Relaxed structures: amorphous SiO2/HfO2 with an oxide layer of 50% Ac and 50% Be

Each slab has the added oxide between SiO2 below and HfO2 above. Learned potentials melted, quenched and relaxed it. DFT then relaxed only its middle, for up to 12 steps.

A slab (Ac4Be4Hf24O106Si24), relaxed in r2SCAN:
162
Lattice="10.5 0 0 0 10.5 0 0 0 29" pbc="T T F"
O 8.038 7.598 5.383
O 9.515 9.741 5.406
O 1.297 8.131 5.468
O 1.598 0.231 5.633
O 1.614 5.299 5.586
O 8.597 4.931 5.769
O 2.584 2.646 5.882
O 6.602 9.758 5.862
Si 8.099 9.102 6.013
Si 0.568 9.525 5.966
O 4.185 0.449 6.344
Si 8.619 6.443 6.347
Si 1.216 6.733 6.309
O 0.085 3.268 6.38
Si 1.607 3.85 6.39
Si 2.69 1.112 6.465
O 10.165 6.702 6.748
Si 9.147 3.828 6.844
O 7.977 2.748 7.01
Si 5.559 10.349 7.002
O 2.138 6.81 7.644
O 8.351 9.051 7.625
O 0.426 9.484 7.592
O 6.371 1.012 7.749
O 7.773 6.522 7.72
O 2.039 4.202 7.909
O 2.243 1.185 8.035
O 9.152 0.88 8.21
Si 7.746 1.691 8.206
O 5.19 9.317 8.233
O 9.245 4.48 8.352
Si 9.56 9.828 8.38
Si 2.451 5.575 8.657
Si 8.066 5.465 8.9
O 4.051 5.562 8.902
O 6.657 4.666 8.979
Si 2.304 0.803 9.618
O 7.514 2.226 9.698
Si 5.205 4.738 9.74
Si 4.879 9.687 9.781
O 9.461 9.157 9.852
O 3.327 10.092 9.862
O 5.028 3.136 10.036
O 1.595 5.701 10.005
O 0.898 0.164 10.062
O 5.667 0.5 10.397
O 8.444 5.918 10.423
Si 6.138 2.035 10.54
O 2.622 2.047 10.614
O 5.267 8.408 10.616
Si 0.186 9.464 10.882
O 1.043 8.083 11.069
O 5.104 5.506 11.222
Si 1.282 6.523 11.348
Si 8.891 5.587 11.966
O 6.563 2.298 12.064
O 0.019 5.79 12.088
Si 2.749 2.412 12.207
O 2.615 6.387 12.29
O 10.222 9.991 12.27
O 3.451 3.888 12.42
Si 3.95 5.402 12.402
O 8.564 4.056 12.499
Ac 6.248 8.164 12.599
O 3.737 1.339 12.924
O 1.321 2.501 12.892
O 8.168 6.592 12.989
Si 7.295 3.166 13.201
Be 9.378 10.15 13.433
O 4.444 9.353 13.628
O 4.596 6.098 13.74
O 7.945 9.647 13.711
O 6.294 4.147 13.906
Si 4.281 0.405 14.138
O 8.077 2.196 14.251
Ac 10.409 3.062 14.537
Be 5.703 5.327 14.573
O 9.946 0.403 14.73
O 5.655 1.006 14.757
O 0.294 8.356 14.802
Ac 2.795 8.135 15.102
O 3.092 0.143 15.23
Hf 7.493 0.329 15.308
Ac 8.579 7.107 15.437
Si 10.393 9.651 15.711
O 6.271 5.992 15.803
O 6.409 9.259 15.972
O 1.101 1.916 16.189
O 10.367 5.538 16.173
Be 2.125 0.641 16.33
O 8.972 9.396 16.439
O 1.186 9.78 16.703
O 7.711 1.178 17.311
O 2.372 7.184 17.366
O 4.744 4.024 17.559
O 4.862 7.599 17.573
O 7.304 4.116 17.714
O 2.699 0.955 17.765
Hf 5.961 5.781 17.783
Hf 0.865 5.961 17.843
O 7.499 7.361 17.755
O 5.327 0.526 17.945
O 1.793 4.101 17.903
Hf 6.144 9.107 17.89
Hf 5.992 2.44 18.023
Hf 1.039 2.146 18.152
O 10.47 7.998 18.439
Be 0.845 9.408 18.419
O 0.01 0.277 18.731
O 9.707 2.665 18.832
Hf 8.656 0.784 19.066
O 9.767 5.658 19.098
Hf 3.401 4.127 19.219
Hf 3.426 7.565 19.152
Hf 3.75 0.496 19.331
Hf 8.477 4.162 19.302
Hf 8.758 7.483 19.285
O 4.566 5.824 19.355
O 4.643 2.421 19.526
O 4.718 9.185 19.516
O 2.113 9.317 19.517
O 7.695 9.419 19.452
O 7.291 2.343 19.702
O 2.057 5.935 19.719
O 7.28 5.864 19.744
O 2.134 2.382 19.82
O 3.255 0.62 21.365
O 8.505 0.62 21.37
O 3.252 4.12 21.367
O 8.505 4.119 21.371
O 3.255 7.62 21.364
O 8.507 7.618 21.37
O 0.726 0.62 21.558
O 5.977 0.62 21.562
O 0.725 4.12 21.562
O 5.975 4.118 21.561
O 0.726 7.62 21.561
O 5.979 7.618 21.561
Hf 1.841 2.371 21.849
Hf 1.84 5.871 21.848
Hf 1.842 9.37 21.846
Hf 7.092 2.37 21.854
Hf 7.092 5.868 21.852
Hf 7.093 9.369 21.851
Hf 4.505 7.618 22.949
Hf 4.505 0.618 22.951
Hf 9.758 0.618 22.953
Hf 4.504 4.117 22.952
Hf 9.755 4.119 22.956
Hf 9.756 7.619 22.954
O 3.21 2.371 23.324
O 8.461 2.371 23.329
O 3.209 5.874 23.323
O 8.46 5.871 23.328
O 3.21 9.373 23.321
O 8.461 9.372 23.327
O 0.403 2.368 23.375
O 5.652 2.369 23.379
O 0.402 5.87 23.377
O 5.65 5.867 23.374
O 0.404 9.37 23.374
O 5.652 9.368 23.374

A slab (Ac4Be4Hf24O106Si24), relaxed in r2SCAN:
162
Lattice="10.5 0 0 0 10.5 0 0 0 29" pbc="T T F"
O 3.55 8.438 5.304
O 6.117 7.909 5.365
O 8.722 7.001 5.537
O 0.806 8.001 5.498
O 2.307 5.9 5.745
Si 2.321 7.546 5.926
O 5.354 0.035 5.963
O 6.654 5.325 6.006
Si 4.986 8.916 5.991
Si 7.18 6.887 6.096
O 6.625 2.439 6.368
Si 10.06 7.42 6.402
O 7.717 10.283 6.832
Si 6.469 0.862 6.888
O 0.992 3.598 6.939
Si 6.401 3.985 6.949
Si 1.484 5.181 6.994
O 0.138 6.085 7.163
O 4.889 4.062 7.518
O 2.421 7.739 7.541
O 9.618 8.591 7.454
O 7.299 7.582 7.582
O 4.834 8.659 7.597
Si 8.091 9.01 7.819
O 7.447 4.266 8.148
O 2.571 5.163 8.219
Si 1.266 2.675 8.274
O 0.709 1.144 8.386
Si 3.432 8.661 8.391
O 2.777 10.134 8.384
O 6.251 1.048 8.513
O 2.889 2.609 8.465
Si 3.678 4.028 8.585
Si 1.524 0.09 9.296
O 7.911 9.569 9.311
Si 7.285 0.526 9.672
Si 7.505 4.742 9.741
O 0.889 3.303 9.761
O 3.421 7.962 9.84
O 0.738 9.24 9.751
O 8.436 1.607 9.933
O 7.349 6.261 10.086
O 3.908 4.365 10.161
O 6.343 3.824 10.469
O 8.838 4.12 10.463
O 1.783 0.929 10.673
O 5.561 7.997 11.037
O 6.565 0.286 11.093
Si 1.151 2.367 11.111
Be 6.913 7.362 11.063
Si 8.736 2.663 11.164
Si 4.958 3.665 11.226
Si 4.054 8.4 11.341
Si 0.74 8.685 11.264
O 4.605 2.078 11.357
O 4.044 10.035 11.442
O -0.001 7.19 11.648
Si 5.154 0.609 11.807
O 10.185 2.183 11.759
O 2.19 8.449 11.891
O 10.051 9.499 12.081
O 2.042 3.098 12.223
Ac 2.266 5.526 12.201
O 7.852 7.9 12.212
O 7.793 2.476 12.431
O 4.551 4.32 12.636
Si 9.366 8.024 12.569
O 4.061 7.494 12.873
O 5.432 0.701 13.38
Ac 8.04 0.445 13.533
Ac 3.897 2.445 14.172
Si 3.277 8.032 14.18
O 9.625 8.121 14.162
O 1.91 7.1 14.383
O 2.215 4.423 14.594
O 3.178 9.562 14.681
O 10.017 1.058 14.808
O 9.941 5.599 15.232
O 7.039 1.665 15.41
Be 0.624 0.313 15.485
O 4.051 7.52 15.6
Hf 0.271 7.685 15.717
Ac 0.157 3.202 15.774
O 4.614 4.221 15.865
Hf 3.057 5.599 15.949
O 1.744 1.291 16.062
Be 3.715 9.079 16.07
O 7.389 5.073 16.157
Si 8.84 5.737 16.398
O 0.671 9.528 16.387
Si 7.265 1.391 16.935
O 1.712 6.857 17.012
O 9.088 7.249 16.986
Hf 5.93 4.342 17.309
O 1.984 4.427 17.37
O 3.653 9.809 17.411
O 7.248 10.305 17.373
O 8.657 2.055 17.518
O 9.49 4.825 17.653
O 6.103 2.282 17.756
Hf 1.802 0.499 17.915
O 4.236 5.804 17.901
O 3.259 2.178 18.097
O 0.794 2.398 18.54
Be 2.167 3.289 18.499
O 6.936 5.788 18.684
Hf 1.998 5.952 18.796
O 10.39 0.122 18.919
O 1.803 9.023 18.969
Hf 7.078 9.499 19.131
Hf 9.477 2.05 19.309
Hf 8.874 5.782 19.267
O 5.624 8.061 19.297
Hf 3.867 9.207 19.33
Hf 4.679 2.032 19.393
O 5.311 3.973 19.439
O 0.268 6.773 19.425
O 5.484 0.152 19.506
Hf 5.141 6.045 19.621
Hf 0.008 8.832 19.709
O 2.497 4.203 19.841
O 8.427 7.883 19.824
O 3.003 0.521 19.941
O 3.249 7.225 19.926
O 8.151 0.515 19.983
O 8.584 3.893 19.961
O 4.271 2.249 21.558
O 9.52 2.247 21.556
O 4.271 5.738 21.556
O 9.52 5.744 21.555
O 4.274 9.239 21.552
O 9.526 9.241 21.555
O 1.741 2.242 21.747
O 6.991 2.244 21.75
O 1.742 5.741 21.747
O 6.997 9.24 21.744
O 6.992 5.742 21.752
O 1.746 9.242 21.754
Hf 2.857 0.493 22.037
Hf 8.109 0.494 22.032
Hf 2.861 3.993 22.038
Hf 8.11 3.993 22.038
Hf 2.861 7.491 22.034
Hf 8.112 7.491 22.038
Hf 0.272 2.242 23.141
Hf 5.523 2.242 23.143
Hf 0.274 5.741 23.141
Hf 5.523 5.74 23.144
Hf 0.273 9.241 23.143
Hf 5.526 9.239 23.136
O 4.226 0.494 23.507
O 9.474 0.496 23.509
O 4.227 3.999 23.517
O 9.478 3.999 23.514
O 4.23 7.492 23.506
O 9.48 7.494 23.513
O 1.417 0.493 23.565
O 6.668 0.489 23.557
O 1.421 3.989 23.564
O 6.671 3.989 23.568
O 1.422 7.489 23.564
O 6.672 7.494 23.564

A slab (Ac4Be4Hf24O106Si24), relaxed in r2SCAN:
162
Lattice="10.5 0 0 0 10.5 0 0 0 29" pbc="T T F"
O 10.174 3.996 5.38
O 0.719 6.55 5.447
O 10.313 9.225 5.54
O 7.575 3.194 5.681
O 9.475 1.37 5.771
O 2.319 4.42 5.758
O 6.128 1.006 5.857
O 4.923 3.544 6.032
Si 0.816 5 6.012
Si 9.132 2.937 6.088
Si 0.765 8.012 6.151
O 2.261 8.677 6.211
O 4.152 6.164 6.3
Si 10.264 0.127 6.424
Si 6.217 2.586 6.359
O 5.412 8.695 6.434
Si 3.755 4.588 6.531
O 3.888 0.28 6.611
O 1.303 0.606 6.64
Si 5.433 10.312 6.752
Si 2.505 10.096 7.013
Si 4.936 7.294 7.177
O 0.504 5.069 7.61
O 6.242 6.45 7.624
O 9.269 3.171 7.692
O 0.287 7.834 7.695
O 9.679 10.195 7.887
O 6.409 2.52 7.984
O 8.171 8.088 8.045
O 3.454 4.271 8.094
O 6.099 10.469 8.235
Si 9.619 8.668 8.445
Si 9.75 4.507 8.477
O 4.032 7.667 8.481
O 8.523 5.543 8.603
Si 7.463 6.754 8.617
O 2.544 9.824 8.605
Si 6.594 1.3 9.045
Si 3.101 8.565 9.433
O 8.066 1.01 9.675
Si 3.494 4.56 9.682
O 10.185 4.3 10.034
O 1.754 7.885 10.008
O 9.502 9.097 10.027
O 4.67 5.59 10.069
O 6.983 6.794 10.158
O 5.479 1.259 10.259
O 2.1 5.087 10.27
O 0.286 0.915 10.382
O 3.793 3.193 10.43
Si 9.34 0.223 10.475
O 4.067 8.859 10.693
Si 5.894 5.987 11.039
Si 0.734 4.92 11.111
Si 4.293 1.897 11.191
Be 1.314 1.038 11.492
O 2.962 1.087 11.64
Si 1.404 7.743 11.585
O 0.353 6.454 11.686
O 6.434 4.658 11.798
O 8.827 0.279 12.036
Si 4.149 8.031 12.107
O 5.447 7.068 12.152
O 2.8 7.132 12.255
O 1.027 9.03 12.425
O 5.306 2.301 12.473
O 0.802 4.109 12.494
O 0.661 1.441 12.943
Si 5.788 3.794 13.034
Be 9.605 1.111 13.103
O 4.333 9.148 13.207
Be 1.267 2.858 13.287
Ac 6.454 10.476 13.269
O 4.415 4.479 13.491
O 8.662 1.608 14.246
O 6.862 3.683 14.22
Ac 2.362 10.215 14.237
O 2.338 2.989 14.359
Ac 0.448 6.176 14.499
O 4.801 0.588 14.849
Si 3.431 4.119 14.757
O 2.689 5.548 15.001
O 7.77 9.538 15.014
O 1.929 7.949 15.053
Be 3.153 7.054 15.258
Hf 8.14 2.913 15.534
O 9.728 4.093 15.71
O 4.494 7.518 15.828
O 10.34 10.444 15.836
Si 9.072 9.389 15.906
O 4.336 3.682 16.012
O 9.608 7.833 16.035
Ac 5.307 0.31 17.009
O 6.663 2.655 17.159
O 0.902 5.753 17.407
O 9.07 2.192 17.488
O 1.094 2.258 17.541
O 8.62 9.794 17.473
Hf 10.304 3.978 17.744
O 3.615 5.611 17.7
O 8.907 5.598 17.746
Hf 4.74 7.366 17.7
Hf 10.456 0.56 17.848
O 3.544 9.217 17.833
Hf 4.978 3.963 17.876
O 6.116 5.815 17.991
Hf 10.182 7.262 17.95
O 0.594 9.121 18.002
O 4.049 2.043 18.212
O 6.271 8.565 18.269
Hf 7.685 2.247 19.069
Hf 2.375 2.368 19.156
Hf 7.632 5.513 19.221
Hf 2.356 5.675 19.201
Hf 2.2 9.004 19.223
Hf 7.705 9.427 19.226
O 6.58 0.593 19.285
O 1.178 4.03 19.339
O 1.656 0.486 19.364
O 6.483 3.81 19.461
O 1.098 7.261 19.51
O 8.765 7.504 19.538
O 9.217 0.543 19.624
O 9.052 3.892 19.577
O 3.741 4.045 19.686
O 3.715 7.406 19.672
O 2.668 2.23 21.303
O 7.919 2.232 21.308
O 2.66 5.716 21.306
O 7.91 5.716 21.308
O 2.667 9.22 21.305
O 7.919 9.22 21.306
O 5.193 2.225 21.501
O 10.442 2.222 21.498
O 5.185 5.724 21.507
O 10.436 5.718 21.503
O 5.189 9.221 21.502
O 10.443 9.217 21.495
Hf 4.078 0.475 21.79
Hf 9.329 0.469 21.788
Hf 4.072 3.973 21.793
Hf 9.319 3.969 21.794
Hf 4.072 7.472 21.794
Hf 9.324 7.468 21.791
Hf 1.41 2.221 22.886
Hf 6.661 2.224 22.89
Hf 1.405 5.717 22.89
Hf 6.656 5.722 22.894
Hf 1.409 9.217 22.886
Hf 6.659 9.222 22.888
O 0.262 0.467 23.313
O 2.7 0.473 23.254
O 5.512 0.473 23.316
O 7.952 0.474 23.255
O 0.255 3.968 23.32
O 2.696 3.97 23.264
O 5.505 3.973 23.322
O 7.946 3.973 23.269
O 0.258 7.47 23.318
O 2.697 7.469 23.261
O 5.508 7.476 23.323
O 7.949 7.47 23.259

A slab (Ac4Be4Hf24O106Si24), relaxed in r2SCAN:
162
Lattice="10.5 0 0 0 10.5 0 0 0 29" pbc="T T F"
O 3.506 0.895 5.447
O 6.03 0.002 5.574
O 0.724 1.404 5.597
O 8.492 1.073 5.675
O 3.828 8.836 5.886
Si 4.524 10.298 6.11
Si 2.151 1.126 6.33
O 1.508 7.546 6.447
Si 7.138 0.727 6.519
Si 9.848 1.529 6.454
O 7.426 4.479 6.503
O 4.62 3.964 6.559
O 1.972 4.996 6.656
O 9.909 5.659 6.737
O 9.697 3.078 6.861
Si 2.565 8.672 6.93
O 6.497 2.115 7.09
Si 0.924 6.165 7.121
O 1.912 10.171 7.051
O 2.488 2.455 7.225
Si 6.124 3.7 7.162
Si 3.104 3.962 7.226
Si 8.919 4.444 7.209
O 4.598 0.019 7.748
O 7.571 10.186 7.703
O 9.974 0.565 7.767
O 3.237 8.404 8.404
Si 8.942 10.105 8.585
O 6.092 4.233 8.705
O 3.309 4.565 8.691
O 0.801 6.593 8.69
O 8.658 4.427 8.827
O 9.435 8.549 8.82
Si 4.135 9.627 9.033
Si 4.775 4.867 9.484
O 5.049 6.452 9.536
Si 10.228 7.383 9.66
O 5.419 9.052 9.758
O 3.247 0.141 9.922
O 8.715 0.128 10.13
Si 9.089 4.721 10.323
O 9.189 6.327 10.322
O 0.675 0.556 10.493
O 2.217 2.583 10.567
Si 5.31 7.654 10.588
Si 2.204 0.964 10.78
O 0.043 4.15 10.818
O 4.789 4.336 11.024
O 0.429 8.009 11.002
O 7.968 3.952 11.203
Si 9.778 0.487 11.297
O 6.76 7.521 11.28
Si 1.407 3.671 11.494
O 4.113 7.811 11.633
O 2.413 4.887 11.848
O 9.329 1.825 12.081
O 2.547 0.686 12.363
Si 8.151 2.913 12.438
Si 3.918 4.48 12.389
Si 10.331 8.279 12.501
O 10.1 9.937 12.541
O 6.856 1.976 12.74
O 8.848 7.699 12.712
Si 7.279 8.127 12.694
O 7.047 9.763 12.722
O 1.214 2.847 12.937
O 3.816 2.995 13.09
Si 2.591 1.986 13.343
Si 6.535 0.582 13.556
O 8.543 3.924 13.648
O 4.468 5.44 13.55
O 0.827 7.853 13.705
O 6.415 7.433 13.854
Ac 3.928 7.838 13.869
O 4.973 0.446 13.955
O 1.156 5.235 14.618
O 7.474 0.613 14.924
O 2.427 1.512 14.87
Be 0.823 6.752 14.888
Hf 9.954 4.426 15.07
Ac 0.123 0.147 15.161
Ac 6.573 5.289 15.16
O 8.812 8.97 15.269
O 9.089 6.105 15.428
O 6.463 2.961 15.619
O 2.638 9.416 15.634
Be 7.687 1.991 15.739
O 9.378 2.474 15.682
Be 7.409 9.666 15.749
O 5.708 9.243 15.775
Hf 4.194 0.173 15.862
O 0.861 7.218 16.377
Ac 2.459 3.385 16.625
Hf 9.259 7.758 16.778
O 4.271 1.868 16.881
O 0.201 4.372 17.115
O 7.259 6.914 17.107
O 4.053 7.242 17.133
O 4.552 4.548 17.165
O 0.248 9.418 17.237
O 7.693 1.67 17.368
O 7.602 9.456 17.36
O 0.718 1.628 17.538
O 7.709 4.24 17.457
Hf 2.304 8.397 17.498
Hf 5.9 2.884 17.656
Hf 5.762 8.306 17.682
Hf 9.408 2.807 17.821
O 4.129 9.837 17.825
O 9.428 6.654 18.59
Hf 4.072 5.66 18.803
O 2.196 6.73 18.768
Hf 0.361 0.086 18.912
Hf 7.616 0.256 18.925
Hf 0.582 5.487 18.886
Hf 7.556 5.645 18.852
O 5.763 1.307 18.986
O 2.354 4.217 19.122
O 5.766 6.734 19.102
Be 4.781 0.068 19.19
O 2.02 9.42 19.24
O 9.296 1.449 19.282
O 5.864 4.176 19.323
O 9.43 4.185 19.381
O 5.949 9.399 19.405
O 9.267 9.427 19.395
O 0.598 0.078 20.98
O 4.093 0.076 20.984
O 7.596 0.077 20.986
O 0.599 5.327 20.976
O 4.084 5.328 20.976
O 7.589 5.327 20.972
O 0.598 2.801 21.179
O 4.096 2.8 21.177
O 7.6 2.802 21.174
O 0.592 8.052 21.172
O 4.092 8.052 21.177
O 7.593 8.051 21.169
Hf 2.346 3.918 21.465
Hf 5.846 3.917 21.458
Hf 9.35 3.916 21.461
Hf 2.342 9.169 21.465
Hf 5.843 9.168 21.468
Hf 9.344 9.169 21.464
Hf 0.598 1.329 22.568
Hf 4.097 1.331 22.568
Hf 7.599 1.334 22.568
Hf 0.592 6.583 22.561
Hf 4.09 6.579 22.562
Hf 7.591 6.581 22.557
O 2.345 0.038 22.94
O 5.846 0.038 22.941
O 9.351 0.038 22.938
O 2.343 5.289 22.938
O 5.839 5.288 22.927
O 9.343 5.29 22.928
O 2.349 2.48 22.995
O 5.85 2.481 22.987
O 9.347 2.481 22.994
O 2.338 7.731 22.991
O 5.844 7.728 22.99
O 9.339 7.731 22.988

A slab (Ac4Be4Hf24O106Si24), relaxed in r2SCAN:
162
Lattice="10.5 0 0 0 10.5 0 0 0 29" pbc="T T F"
O 3.889 1.062 5.545
O 4.682 3.587 5.46
O 5.248 6.187 5.538
O 7.399 4.626 5.572
O 4.439 8.883 5.635
O 2.062 2.992 5.897
O 0.279 1.008 5.977
Si 5.783 4.693 5.956
O 9.86 3.636 6.149
Si 3.622 2.554 6.184
O 8.658 9.953 6.233
O 9.553 6.292 6.306
Si 5.192 7.603 6.333
Si 4.602 10.347 6.342
O 6.201 0.14 6.509
Si 0.587 2.57 6.469
Si 8.778 4.847 6.473
O 6.732 8.081 6.61
O 0.325 8.695 6.744
Si 10.162 10.208 6.774
Si 7.301 9.563 7.012
Si 10.303 7.266 7.398
O 5.727 4.439 7.548
O 4.367 7.405 7.703
O 3.867 2.398 7.803
O 4.069 10.345 7.887
O 8.222 4.952 8.02
O 1.017 6.368 8.014
O 0.714 2.523 8.085
O 10.142 0.188 8.329
O 9.318 7.638 8.642
O 7.586 9.566 8.615
Si 6.739 4.906 8.706
Si 4.22 1.172 8.829
Si 10.347 1.604 9.096
Si 4.479 6.776 9.176
O 3.316 5.665 9.391
Si 1.678 5.896 9.411
O 5.965 6.198 9.379
O 5.599 1.521 9.514
O 8.831 1.874 9.519
Si 8.425 8.637 9.612
O 6.692 3.878 9.916
O 1.109 4.504 9.968
O 4.19 8.019 10.145
O 3.517 0.267 10.248
Be 6.674 2.378 10.21
O 1.412 7.165 10.354
O 0.709 1.882 10.483
O 7.449 7.872 10.633
Be 8.479 0.929 10.653
O 9.088 9.827 10.675
O 3.07 2.871 10.893
Si 1.49 3.255 10.961
Si 3.963 9.323 11.119
Be 3.348 1.424 11.371
O 7.412 1.563 11.514
O 5.449 9.372 11.794
Si 1.47 7.672 11.88
O 2.659 8.794 11.987
Ac 4.868 4.921 12.096
Si 6.661 8.269 12.057
O 10.477 8.176 12.195
Si 9.428 9.395 12.318
O 1.15 3.805 12.45
O 6.616 3.715 12.547
O 3.603 0.887 12.7
O 1.707 6.367 12.821
O 6.104 6.989 12.839
O 7.94 8.932 12.852
Si 7.289 2.352 13.002
O 9.929 0.076 13.184
Si 0.924 5.049 13.493
O 8.691 2.458 13.824
O 9.886 5.141 13.941
O 6.289 1.489 13.956
O 4.023 3.762 13.955
Hf 4.249 1.723 14.315
O 1.631 4.91 14.931
O 7.291 4.383 15.083
O 6.402 9.32 15.097
Ac 8.481 0.131 15.208
Hf 9.296 3.73 15.362
O 2.642 2.216 15.538
Ac 6.934 6.871 15.511
O 4.149 0.141 15.709
O 8.939 8.153 15.718
Hf 3.254 4.299 15.906
O 5.148 2.832 16.136
O 4.371 5.961 16.065
Si 5.368 9.715 16.227
O 10.464 2.325 16.316
Si 6.616 3.552 16.314
Be 1.439 1.781 16.456
O 7.877 2.53 16.626
Ac 0.38 7.22 16.618
O 9.38 5.166 16.969
O 5.212 8.312 17.07
O 6.374 4.799 17.339
O 2.428 8.41 17.423
O 9.192 0.081 17.485
O 5.82 0.181 17.488
O 2.011 0.73 17.508
O 2.176 5.652 17.451
Hf 4.02 1.538 17.618
O 2.895 3.283 17.755
Hf 3.767 6.981 17.818
Hf 9.271 1.878 18.448
O 5.167 2.606 18.836
O 0.249 8.554 18.759
O 0.188 3.367 18.932
Hf 1.923 9.802 18.917
Hf 9.213 4.939 19.033
O 7.353 8.508 18.99
O 7.972 3.334 19.11
Hf 1.971 4.463 19.082
Hf 6.035 4.251 19.22
Hf 5.614 9.416 19.163
Hf 9.029 9.499 19.169
O 3.863 0.349 19.348
O 4.046 5.457 19.353
O 4.132 8.175 19.44
O 0.491 5.867 19.538
O 0.291 0.596 19.558
O 7.861 0.711 19.585
O 7.512 5.832 19.608
O 2.254 4.649 21.2
O 5.753 4.649 21.199
O 9.248 4.651 21.202
O 2.264 9.899 21.196
O 5.765 9.899 21.201
O 9.259 9.901 21.197
O 2.256 1.928 21.39
O 5.758 1.927 21.397
O 9.257 1.931 21.393
O 2.258 7.178 21.394
O 5.76 7.178 21.396
O 9.259 7.178 21.395
Hf 0.507 0.816 21.676
Hf 4.007 0.814 21.68
Hf 7.508 0.814 21.683
Hf 0.507 6.065 21.683
Hf 4.008 6.065 21.681
Hf 7.507 6.064 21.684
Hf 2.254 3.4 22.783
Hf 5.754 3.402 22.785
Hf 9.254 3.401 22.787
Hf 2.261 8.652 22.782
Hf 5.762 8.652 22.786
Hf 9.261 8.652 22.784
O 0.51 9.947 23.149
O 0.506 2.253 23.207
O 4.002 2.257 23.206
O 7.506 2.254 23.211
O 0.499 4.696 23.156
O 4.003 4.699 23.157
O 7.497 4.696 23.16
O 0.511 7.506 23.21
O 4.009 7.508 23.206
O 7.511 7.504 23.211
O 7.513 9.948 23.159
O 4.012 9.95 23.157

A slab (Ac4Be4Hf24O106Si24), relaxed in r2SCAN:
162
Lattice="10.5 0 0 0 10.5 0 0 0 29" pbc="T T F"
O 6.951 3.549 5.3
O 6.337 0.711 5.37
O 8.089 6.135 5.626
O 4.456 2.57 5.671
O 9.718 8.455 5.683
Si 6.037 2.273 5.812
O 1.895 8.942 5.834
O 7.079 8.586 5.852
O 0.237 0.528 5.977
Si 8.378 7.651 6.218
O 2.039 2.406 6.307
Si 7.242 4.876 6.272
Si 0.393 9.435 6.276
O 4.548 9.423 6.342
Si 6.135 9.835 6.291
O 3.613 6.975 6.362
O 5.799 5.492 6.666
Si 3.227 8.515 6.689
O 9.952 2.892 6.798
Si 0.662 1.818 6.883
Si 3.451 2.865 6.926
O 3.433 4.455 7.208
Si 4.321 5.8 7.232
O 6.229 2.314 7.409
O 8.01 4.345 7.617
O 8.595 7.397 7.805
O 6.647 10.227 7.789
O 0.296 9.447 7.889
Si 8.977 3.139 8.081
O 3.767 2.085 8.344
O 2.76 8.645 8.263
Si 6.831 1.205 8.41
O 0.946 1.65 8.494
O 8.358 1.677 8.512
O 4.397 6.359 8.729
Si 1.286 8.733 8.951
O 0.512 7.299 9.127
O 9.931 3.57 9.334
Si 9.227 7.35 9.326
O 5.927 1.096 9.733
Si 4.398 1.668 9.744
Si 0.751 2.707 9.781
O 8.389 6.058 10.036
O 1.978 3.742 10.184
Si 4.399 6.979 10.2
O 8.878 8.613 10.229
O 3.389 0.594 10.392
O 4.614 3.052 10.487
O 4.056 8.539 10.466
O 5.917 6.901 10.754
O 3.21 6.143 10.88
Si 2.9 9.623 10.86
O 0.526 1.809 11.088
Si 7.167 5.93 11.138
Si 2.536 4.751 11.366
O 6.446 4.5 11.511
Si 5.141 3.581 11.91
O 1.2 5.206 12.149
O 3.713 4.225 12.403
O 7.77 6.478 12.537
O 0.188 7.831 12.521
Ac 8.288 9.028 12.505
O 2.795 9.624 12.466
Si 0.018 1.643 12.628
O 10.031 0.097 12.757
O 5.601 2.404 12.894
O 9.357 2.701 12.972
O 5.501 10.166 13.027
Si 0.7 6.419 13.085
Be 4.172 9.369 13.271
Be 8.407 5.533 13.563
O 1.229 1.761 13.733
Si 5.815 1.065 13.809
O 9.898 5.861 13.886
O 1.853 6.752 14.19
O 7.369 1.073 14.293
O 3.932 8.35 14.358
Ac 1.002 9.523 14.459
O 7.795 4.71 14.673
Hf 8.55 2.875 14.818
O 4.909 1.124 15.135
Si 3.192 7.137 15.11
O 8.988 8.652 15.099
O 10.256 3.797 15.54
O 4.102 5.897 15.5
O 9.817 1.095 15.589
Hf 1.044 2.223 15.744
O 2.147 0.469 16.049
Ac 9.415 6.42 16.251
O 2.381 7.754 16.393
O 2.785 3.024 16.548
Ac 7.805 10.414 16.633
O 7.898 2.574 16.738
Hf 3.881 1.075 16.823
Be 4.229 5.26 16.843
O 5.491 5.026 17.741
O 4.682 9.922 17.658
O 5.574 2.179 17.843
O 0.554 2.277 17.842
O 0.197 8.301 17.777
O 3.056 5.37 17.968
Hf 7.072 3.705 18.135
O 0.487 5.513 18.07
O 8.069 5.589 18.193
O 7.058 8.413 18.175
Hf 1.909 7.125 18.255
Hf 2.154 3.508 18.475
O 3.082 1.612 18.739
O 8.982 0.153 18.849
Be 7.51 7.094 19.012
O 3.783 7.465 19.177
Hf 5.365 8.892 19.199
O 8.749 3.408 19.386
Hf 10.071 1.744 19.486
Hf 4.641 5.534 19.537
Hf 10.032 8.939 19.537
Hf 9.701 5.266 19.599
Hf 4.786 2.014 19.661
O 8.892 7.224 19.79
O 3.593 3.795 19.883
O 5.838 0.202 20.042
O 0.764 3.67 20.043
O 6.111 3.694 20.004
O 6.194 6.943 19.993
O 0.727 0.122 20.077
O 1.003 7.337 20.065
O 4.9 1.918 21.688
O 10.151 1.917 21.682
O 4.901 5.417 21.689
O 10.151 5.418 21.683
O 4.902 8.917 21.688
O 10.152 8.917 21.684
O 2.179 1.912 21.884
O 7.426 1.913 21.884
O 2.179 5.413 21.882
O 7.427 5.414 21.883
O 2.18 8.913 21.88
O 7.429 8.912 21.884
Hf 1.067 0.163 22.167
Hf 6.316 0.162 22.173
Hf 1.066 3.663 22.167
Hf 6.315 3.663 22.172
Hf 1.066 7.163 22.166
Hf 6.315 7.163 22.172
Hf 3.651 1.911 23.273
Hf 8.904 1.912 23.267
Hf 3.651 5.412 23.272
Hf 8.903 5.412 23.269
Hf 3.651 8.911 23.271
Hf 8.904 8.911 23.27
O 4.947 0.164 23.645
O 10.198 0.166 23.64
O 4.947 3.664 23.646
O 10.198 3.664 23.639
O 4.947 7.165 23.646
O 10.199 7.165 23.641
O 2.506 0.162 23.695
O 7.758 0.162 23.696
O 2.506 3.663 23.694
O 7.758 3.663 23.694
O 2.505 7.162 23.694
O 7.758 7.162 23.697
